Relaxed structures from a DFT study of a 5-layer stack of MoS2 in AbA BcB AbA BaB AbA stacking; sites lettered from the bottom, anions in capitals

They can include metastable forms, forms that only their symmetry keeps from distorting, and reference structures, such as a clean host or a free molecule. Many lattices were held, and may come from another functional.

A free-standing sheet (5 Mo and 10 S atoms), relaxed in r2SCAN+rVV10:
15
Lattice="2.7463 -1.5856 0 2.7463 1.5856 0 0 0 43" pbc="T T F"
S 0 0 7.507
Mo 1.831 0 9.065
S 0 0 10.624
S 1.831 0 13.722
Mo 3.662 0 15.28
S 1.831 0 16.839
S 0 0 19.929
Mo 1.831 0 21.487
S 0 0 23.046
S 1.831 0 26.156
Mo 0 0 27.715
S 1.831 0 29.274
S 0 0 32.393
Mo 1.831 0 33.952
S 0 0 35.51

A free-standing sheet (5 Mo and 10 S atoms), relaxed in rev-vdW-DF2:
15
Lattice="2.7394 -1.5816 0 2.7394 1.5816 0 0 0 43" pbc="T T F"
S 0 0 7.592
Mo 1.826 0 9.163
S 0 0 10.735
S 1.826 0 13.752
Mo 3.653 0 15.324
S 1.826 0 16.896
S 0 0 19.912
Mo 1.826 0 21.484
S 0 0 23.057
S 1.826 0 26.098
Mo 0 0 27.671
S 1.826 0 29.243
S 0 0 32.285
Mo 1.826 0 33.858
S 0 0 35.429

A free-standing sheet (5 Mo and 10 S atoms), relaxed in optB86b-vdW:
15
Lattice="2.7376 -1.5805 0 2.7376 1.5805 0 0 0 43" pbc="T T F"
S 0 0 7.55
Mo 1.825 0 9.121
S 0 0 10.694
S 1.825 0 13.732
Mo 3.65 0 15.304
S 1.825 0 16.876
S 0 0 19.914
Mo 1.825 0 21.486
S 0 0 23.059
S 1.825 0 26.118
Mo 0 0 27.691
S 1.825 0 29.264
S 0 0 32.324
Mo 1.825 0 33.897
S 0 0 35.469

A free-standing sheet (5 Mo and 10 S atoms), relaxed in LDA:
15
Lattice="2.7023 -1.5602 0 2.7023 1.5602 0 0 0 43" pbc="T T F"
S 0 0 7.9
Mo 1.802 0 9.456
S 0 0 11.015
S 1.802 0 13.908
Mo 3.603 0 15.466
S 1.802 0 17.024
S 0 0 19.922
Mo 1.802 0 21.48
S 0 0 23.039
S 1.802 0 25.968
Mo 0 0 27.527
S 1.802 0 29.086
S 0 0 32.011
Mo 1.802 0 33.571
S 0 0 35.127
